Relaxed surfaces of TaCoGe (Pnma)

Miller indices refer to the conventional cell with roughly a = 6.3 Å, b = 3.7 Å, c = 7.2 Å. A slab's termination, or an adsorbate's site, needn't be the most stable one. Unless it was free, the lattice is the bulk crystal's, which may come from another functional.

A (210) slab with OH added as an adsorbate (Co16Ge16HOTa16), relaxed in r2SCAN with the first 24 atoms held:
50
Lattice="7.0802 0 0 0 9.7322 0 0 0 23.4821" pbc="T T F"
Ge 0.847 0.527 6.145
Ge 2.694 5.394 6.145
Ta 2.14 2.878 6.667
Ta 1.4 7.744 6.667
Ge 4.525 1.797 6.801
Ge 6.095 6.664 6.801
Co 6.719 2.349 7.143
Co 0.463 4.859 7.084
Co 3.901 7.215 7.143
Co 3.077 9.725 7.084
Ta 4.909 4.361 7.467
Ta 5.711 9.227 7.467
Ta 1.286 0.631 8.825
Ta 2.254 5.497 8.825
Co 3.146 2.548 8.877
Ge 0.84 3.26 8.882
Co 0.394 7.414 8.877
Ge 2.7 8.126 8.882
Co 4.063 0.21 9.427
Co 6.558 5.076 9.427
Ta 5.675 2.037 9.531
Ta 4.945 6.903 9.531
Ge 4.318 4.315 10.016
Ge 6.303 9.181 10.016
Ge 2.734 1.324 10.958
Ge 0.802 6.189 10.984
Ta 1.403 3.63 11.407
Ta 2.159 8.473 11.402
Co 0.503 0.577 11.61
Co 3.06 5.468 11.632
Co 3.972 3.061 11.97
Co 6.674 7.925 12.026
Ge 6.269 2.437 12.112
Ge 4.369 7.311 12.144
Ta 4.818 0.201 12.184
Ta 5.778 5.061 12.182
Ta 2.268 1.406 13.52
Ta 1.352 6.301 13.604
Co 0.399 3.467 13.834
Ge 2.663 3.968 13.872
Ge 0.975 8.938 13.907
Co 6.611 0.988 13.982
Co 4.018 5.878 14.044
Co 3.232 8.288 13.973
Ta 4.986 2.91 14.321
Ta 5.798 7.811 14.285
Ge 4.442 0.419 14.884
Ge 6.246 5.266 14.877
O 2.653 6.805 15.184
H 2.575 6.889 16.137
